Relaxed structures from a DFT study of NMe3 adsorbed on amorphous Si2N2O with 1.7 NH2, 3.4 OH and 3.4 NH per nm²

They can include metastable forms and reference structures, such as a clean host or a free molecule. Learned potentials proposed many of the starting structures, and made any amorphous part.

A slab (C3H33N39O18Si35), relaxed in r2SCAN+rVV10 with the first 43 atoms held:
128
Lattice="10.922 0 0 0.0679 10.7905 0 0 0 33" pbc="T T F"
H 0.708 9.594 5
H 10.115 7.177 5.79
N 0.896 10.101 5.853
H 7.609 5.787 5.981
H 4.85 7.588 6.139
H 3.106 3.447 6.18
H 0.412 4.178 6.151
H 6.426 8.573 6.28
H 3.903 5.499 6.486
H 7.761 3.693 6.649
O 9.733 1.228 6.785
H 4.053 0.94 6.923
N 7.094 8.241 6.956
Si 10.594 10.637 6.956
N 2.712 3.195 7.079
Si 4.576 6.609 7.206
Si 7.427 6.565 7.23
Si 10.137 7.73 7.165
N 9.49 9.339 7.226
N 7.232 0.273 7.261
Si 1.631 9.395 7.302
H 3.095 9.39 7.338
N 7.762 3.068 7.436
Si 1.142 3.917 7.402
H 6.286 0.528 7.525
Si 8.35 1.5 7.583
N 0.922 7.84 7.628
Si 3.59 1.934 7.909
Si 7.85 9.495 7.861
N 6.018 6.035 8.082
N 8.939 6.819 8.06
N 0.775 10.541 8.269
N 3.588 7.161 8.469
O 0.424 2.97 8.571
N 1.164 5.246 8.554
Si 1.85 6.815 8.665
O 4.874 2.335 8.835
O 2.588 1.441 9.069
Si 8.107 3.356 9.133
N 8.503 1.684 9.304
N 9.365 4.446 9.44
Si 9.002 6.091 9.548
Si 0.161 4.258 9.594
Si 1.456 0.442 9.609
N 7.653 9.656 9.616
Si 6.161 5.465 9.728
N 6.687 3.828 9.954
Si 3.835 7.178 10.187
Si 7.768 0.536 10.256
Si 5.569 2.564 10.29
O 10.336 6.609 10.291
N 2.103 7.257 10.347
O 2.448 10.036 10.271
N 7.522 6.31 10.385
O 4.795 5.89 10.497
N 0.427 1.04 10.885
N 6.268 1.107 10.967
O 4.396 8.375 11.137
Si 1.804 8.782 11.066
N 0.134 9.109 11.085
O 4.604 3.365 11.302
N 0.42 4.021 11.321
Si 7.959 9.213 11.332
N 8.799 10.73 11.538
Si 10.421 7.64 11.553
Si 10.466 10.618 11.694
Si 0.83 2.416 11.864
Si 7.996 6.415 12.026
N 8.823 7.913 11.977
N 2.451 2.232 12.311
N 6.64 9.34 12.443
Si 5.93 0.189 12.461
Si 3.673 3.377 12.595
Si 10.74 5.067 12.705
N 8.978 5.153 12.748
N 0.362 6.737 12.703
N 2.315 8.674 12.715
Si 3.99 8.982 12.653
N 4.314 10.69 12.75
O 3.16 4.822 13.1
O 10.902 2.163 13.257
N 6.861 6.446 13.28
O 10.726 10.483 13.319
Si 3.237 1.128 13.403
O 6.604 1.038 13.692
Si 6.439 8.092 13.717
Si 1.379 7.668 13.766
N 4.347 2.433 13.887
O 6.719 3.756 13.899
N 4.767 8.213 13.949
Si 7.703 5.048 13.969
N 0.588 4.575 14.163
Si 0.304 0.909 14.255
Si 5.993 2.374 14.39
H 4.239 7.464 14.39
H 10.845 9.155 14.427
N 2.01 0.664 14.492
H 0.313 3.681 14.541
Si 2.232 5.005 14.462
N 2.338 6.673 14.787
O 0.494 8.501 14.869
O 7.315 8.46 15.052
H 2.279 10.696 15.134
H 3.327 3.362 15.398
H 7.744 7.69 15.445
O 10.437 1.106 15.62
N 8.287 5.264 15.557
H 9.28 5.451 15.633
O 2.815 4.131 15.704
H 2.204 6.911 15.762
N 6.242 2.211 16.071
H 8.021 4.561 16.234
H 10.445 0.452 16.41
H 6.406 1.279 16.42
H 5.685 2.745 16.721
H 9.806 8.613 16.741
H 8.494 9.733 17.114
H 1.105 9.13 17.283
C 9.419 9.3 17.493
N 10.402 10.357 17.721
C 0.781 9.803 18.077
H 1.506 10.612 18.178
H 8.925 0.954 18.393
H 9.206 8.742 18.418
C 9.867 0.515 18.725
H 10.599 1.315 18.837
H 0.742 9.246 19.025
H 9.712 0.032 19.701

A slab (C3H33N39O18Si35), relaxed in r2SCAN+rVV10 with the first 43 atoms held:
128
Lattice="10.922 0 0 0.0679 10.7905 0 0 0 33" pbc="T T F"
H 0.708 9.594 5
H 10.115 7.177 5.79
N 0.896 10.101 5.853
H 7.609 5.787 5.981
H 4.85 7.588 6.139
H 3.106 3.447 6.18
H 0.412 4.178 6.151
H 6.426 8.573 6.28
H 3.903 5.499 6.486
H 7.761 3.693 6.649
O 9.733 1.228 6.785
H 4.053 0.94 6.923
N 7.094 8.241 6.956
Si 10.594 10.637 6.956
N 2.712 3.195 7.079
Si 4.576 6.609 7.206
Si 7.427 6.565 7.23
Si 10.137 7.73 7.165
N 9.49 9.339 7.226
N 7.232 0.273 7.261
Si 1.631 9.395 7.302
H 3.095 9.39 7.338
N 7.762 3.068 7.436
Si 1.142 3.917 7.402
H 6.286 0.528 7.525
Si 8.35 1.5 7.583
N 0.922 7.84 7.628
Si 3.59 1.934 7.909
Si 7.85 9.495 7.861
N 6.018 6.035 8.082
N 8.939 6.819 8.06
N 0.775 10.541 8.269
N 3.588 7.161 8.469
O 0.424 2.97 8.571
N 1.164 5.246 8.554
Si 1.85 6.815 8.665
O 4.874 2.335 8.835
O 2.588 1.441 9.069
Si 8.107 3.356 9.133
N 8.503 1.684 9.304
N 9.365 4.446 9.44
Si 9.002 6.091 9.548
Si 0.161 4.258 9.594
Si 1.459 0.439 9.608
N 7.652 9.658 9.614
Si 6.162 5.467 9.729
N 6.686 3.828 9.954
Si 3.833 7.178 10.19
Si 7.766 0.537 10.255
Si 5.568 2.564 10.29
O 10.338 6.607 10.287
N 2.103 7.256 10.347
O 2.453 10.035 10.27
N 7.521 6.313 10.387
O 4.796 5.891 10.499
N 0.432 1.04 10.882
N 6.264 1.105 10.966
O 4.386 8.373 11.149
Si 1.807 8.781 11.067
N 0.136 9.108 11.065
O 4.604 3.353 11.31
N 0.423 4.015 11.32
Si 7.958 9.216 11.328
Si 10.426 7.641 11.546
N 8.799 10.733 11.536
Si 10.467 10.613 11.678
Si 0.834 2.412 11.867
Si 8.002 6.425 12.027
N 8.829 7.921 11.971
N 2.453 2.221 12.33
N 6.637 9.342 12.434
Si 5.921 0.186 12.457
Si 3.679 3.364 12.607
Si 10.745 5.071 12.698
N 8.982 5.157 12.737
N 0.364 6.738 12.695
N 2.302 8.68 12.721
Si 3.978 8.981 12.667
N 4.31 10.688 12.769
O 3.172 4.812 13.103
O 10.898 2.139 13.257
N 6.886 6.467 13.3
O 10.729 10.461 13.303
Si 3.231 1.122 13.438
O 6.609 1.032 13.689
Si 6.442 8.107 13.72
O 6.711 3.769 13.834
Si 1.366 7.67 13.775
N 4.357 2.424 13.908
Si 7.712 5.047 13.959
N 4.768 8.206 13.953
N 0.593 4.567 14.15
Si 0.339 0.869 14.228
Si 6.019 2.389 14.366
H 4.244 7.444 14.379
N 2.007 0.675 14.535
H 0.325 3.666 14.513
Si 2.234 5.002 14.457
H 10.787 9.1 14.508
N 2.34 6.667 14.775
O 0.469 8.451 14.897
O 7.306 8.545 15.042
H 2.227 0.014 15.307
H 3.352 3.376 15.399
H 7.771 7.824 15.479
H 9.517 0.906 15.596
O 10.476 0.964 15.645
N 8.281 5.179 15.555
O 2.808 4.125 15.702
H 9.241 5.476 15.675
H 2.198 6.906 15.749
N 6.402 2.285 16.03
H 8.069 4.419 16.187
H 4.833 10.218 16.219
H 6.392 1.368 16.451
H 4.038 1.013 16.574
H 6.003 2.957 16.671
H 3.655 8.239 16.765
C 4.208 10.774 16.924
N 2.893 10.165 16.998
H 1.991 8.331 17.401
C 2.984 8.783 17.431
H 1.853 1.159 17.496
H 4.649 0.005 17.905
C 1.943 0.138 17.869
H 1.019 10.478 17.866
H 3.373 8.699 18.461
H 2.32 0.17 18.906

A slab (C3H33N39O18Si35), relaxed in r2SCAN+rVV10 with the first 43 atoms held:
128
Lattice="10.922 0 0 0.0679 10.7905 0 0 0 33" pbc="T T F"
H 0.708 9.594 5
H 10.115 7.177 5.79
N 0.896 10.101 5.853
H 7.609 5.787 5.981
H 4.85 7.588 6.139
H 3.106 3.447 6.18
H 0.412 4.178 6.151
H 6.426 8.573 6.28
H 3.903 5.499 6.486
H 7.761 3.693 6.649
O 9.733 1.228 6.785
H 4.053 0.94 6.923
N 7.094 8.241 6.956
Si 10.594 10.637 6.956
N 2.712 3.195 7.079
Si 4.576 6.609 7.206
Si 7.427 6.565 7.23
Si 10.137 7.73 7.165
N 9.49 9.339 7.226
N 7.232 0.273 7.261
Si 1.631 9.395 7.302
H 3.095 9.39 7.338
N 7.762 3.068 7.436
Si 1.142 3.917 7.402
H 6.286 0.528 7.525
Si 8.35 1.5 7.583
N 0.922 7.84 7.628
Si 3.59 1.934 7.909
Si 7.85 9.495 7.861
N 6.018 6.035 8.082
N 8.939 6.819 8.06
N 0.775 10.541 8.269
N 3.588 7.161 8.469
O 0.424 2.97 8.571
N 1.164 5.246 8.554
Si 1.85 6.815 8.665
O 4.874 2.335 8.835
O 2.588 1.441 9.069
Si 8.107 3.356 9.133
N 8.503 1.684 9.304
N 9.365 4.446 9.44
Si 9.002 6.091 9.548
Si 0.161 4.258 9.594
Si 1.459 0.44 9.607
N 7.652 9.657 9.611
Si 6.164 5.467 9.73
N 6.686 3.828 9.954
Si 3.834 7.175 10.187
Si 7.765 0.536 10.252
Si 5.568 2.564 10.288
O 10.339 6.603 10.289
N 2.103 7.253 10.347
O 2.453 10.036 10.269
N 7.523 6.311 10.392
O 4.796 5.889 10.499
N 0.434 1.041 10.885
N 6.265 1.106 10.964
O 4.388 8.374 11.139
Si 1.807 8.78 11.063
N 0.136 9.105 11.059
O 4.598 3.357 11.301
N 0.417 4.017 11.325
Si 7.959 9.212 11.322
Si 10.425 7.64 11.546
N 8.8 10.73 11.531
Si 10.467 10.609 11.671
Si 0.83 2.416 11.87
Si 8.001 6.422 12.037
N 8.829 7.919 11.97
N 2.449 2.23 12.335
N 6.637 9.34 12.419
Si 5.928 0.182 12.452
Si 3.681 3.372 12.603
Si 10.737 5.073 12.713
N 0.359 6.743 12.704
N 2.307 8.679 12.716
Si 3.985 8.976 12.657
N 8.977 5.158 12.76
N 4.314 10.683 12.765
O 3.185 4.823 13.105
O 10.904 2.136 13.268
N 6.879 6.476 13.306
O 10.73 10.451 13.295
Si 3.244 1.127 13.419
O 6.609 1.025 13.686
Si 6.453 8.13 13.734
Si 1.371 7.674 13.773
N 4.363 2.424 13.892
O 6.749 3.746 13.861
N 4.763 8.195 13.946
Si 7.692 5.071 13.988
N 0.613 4.564 14.148
Si 0.329 0.856 14.223
H 4.247 7.399 14.312
Si 6.02 2.378 14.368
N 2.015 0.663 14.521
H 0.327 3.685 14.548
Si 2.246 5.009 14.46
H 10.746 9.046 14.557
N 2.347 6.677 14.783
O 0.511 8.471 14.916
O 7.311 8.597 15.024
H 2.274 10.694 15.165
H 3.354 3.384 15.431
H 9.529 0.813 15.612
O 10.484 0.931 15.648
N 8.158 5.195 15.616
O 2.833 4.154 15.714
H 8.879 5.866 15.843
H 2.153 6.901 15.753
H 6.926 8.303 15.908
N 6.346 2.235 16.041
H 8.3 4.328 16.117
H 4.555 6.959 16.43
H 6.21 1.327 16.461
H 6.028 2.959 16.668
H 4.695 9.309 16.806
H 5.906 5.912 16.891
C 5.297 6.761 17.203
N 6.155 7.93 17.368
C 5.365 9.121 17.647
H 6.032 9.976 17.767
H 4.767 6.511 18.136
H 7.741 6.816 18.144
C 7.155 7.699 18.401
H 7.825 8.558 18.462
H 4.768 9.014 18.567
H 6.693 7.54 19.388

A slab (C3H33N39O18Si35), relaxed in r2SCAN+rVV10 with the first 43 atoms held:
128
Lattice="10.922 0 0 0.0679 10.7905 0 0 0 33" pbc="T T F"
H 0.708 9.594 5
H 10.115 7.177 5.79
N 0.896 10.101 5.853
H 7.609 5.787 5.981
H 4.85 7.588 6.139
H 3.106 3.447 6.18
H 0.412 4.178 6.151
H 6.426 8.573 6.28
H 3.903 5.499 6.486
H 7.761 3.693 6.649
O 9.733 1.228 6.785
H 4.053 0.94 6.923
N 7.094 8.241 6.956
Si 10.594 10.637 6.956
N 2.712 3.195 7.079
Si 4.576 6.609 7.206
Si 7.427 6.565 7.23
Si 10.137 7.73 7.165
N 9.49 9.339 7.226
N 7.232 0.273 7.261
Si 1.631 9.395 7.302
H 3.095 9.39 7.338
N 7.762 3.068 7.436
Si 1.142 3.917 7.402
H 6.286 0.528 7.525
Si 8.35 1.5 7.583
N 0.922 7.84 7.628
Si 3.59 1.934 7.909
Si 7.85 9.495 7.861
N 6.018 6.035 8.082
N 8.939 6.819 8.06
N 0.775 10.541 8.269
N 3.588 7.161 8.469
O 0.424 2.97 8.571
N 1.164 5.246 8.554
Si 1.85 6.815 8.665
O 4.874 2.335 8.835
O 2.588 1.441 9.069
Si 8.107 3.356 9.133
N 8.503 1.684 9.304
N 9.365 4.446 9.44
Si 9.002 6.091 9.548
Si 0.161 4.258 9.594
Si 1.458 0.44 9.608
N 7.654 9.657 9.615
Si 6.162 5.467 9.729
N 6.687 3.829 9.953
Si 3.834 7.18 10.188
Si 7.767 0.536 10.256
Si 5.568 2.564 10.29
O 10.337 6.607 10.288
N 2.102 7.257 10.346
O 2.45 10.036 10.271
N 7.522 6.311 10.388
O 4.797 5.895 10.5
N 0.43 1.04 10.883
N 6.266 1.106 10.966
O 4.385 8.381 11.14
Si 1.805 8.781 11.066
N 0.133 9.108 11.072
O 4.608 3.362 11.309
N 0.422 4.017 11.32
Si 7.959 9.214 11.33
Si 10.425 7.64 11.549
N 8.799 10.731 11.539
Si 10.467 10.614 11.682
Si 0.834 2.414 11.865
Si 8.002 6.418 12.03
N 8.827 7.916 11.975
N 2.455 2.227 12.317
N 6.638 9.341 12.435
Si 5.923 0.186 12.457
Si 3.678 3.371 12.602
Si 10.747 5.07 12.701
N 8.983 5.152 12.746
N 0.366 6.736 12.695
N 2.303 8.68 12.719
Si 3.979 8.984 12.66
N 4.311 10.691 12.764
O 3.174 4.819 13.105
O 10.9 2.144 13.258
N 6.881 6.457 13.298
O 10.733 10.47 13.309
Si 3.234 1.129 13.428
O 6.608 1.034 13.689
Si 6.44 8.101 13.717
Si 1.367 7.673 13.773
N 4.357 2.43 13.898
O 6.729 3.764 13.909
N 4.767 8.198 13.937
Si 7.72 5.055 13.978
Si 0.352 0.877 14.231
N 0.599 4.571 14.154
Si 6.008 2.378 14.385
H 4.237 7.452 14.381
N 2.018 0.693 14.532
H 0.335 3.668 14.518
Si 2.239 5.009 14.461
H 10.791 9.11 14.496
N 2.34 6.677 14.786
O 0.463 8.453 14.889
O 7.302 8.526 15.045
H 2.262 0.13 15.378
H 3.337 3.372 15.41
H 7.765 7.797 15.471
H 9.547 0.901 15.627
N 8.309 5.245 15.562
O 10.506 0.97 15.659
O 2.814 4.137 15.709
H 9.279 5.52 15.656
H 2.171 6.904 15.76
N 6.325 2.209 16.057
H 8.08 4.535 16.243
H 4.825 10.101 16.444
H 6.303 1.281 16.451
H 5.948 2.877 16.713
H 3.896 8.63 16.667
H 3.759 1.446 17.028
C 4.076 9.623 17.079
N 2.843 10.393 17.067
H 1.588 8.74 17.321
H 2.066 1.516 17.531
C 2.987 0.937 17.608
H 0.861 10.294 17.713
C 1.777 9.708 17.783
H 4.489 9.515 18.096
H 3.304 0.909 18.665
H 2.028 9.558 18.847
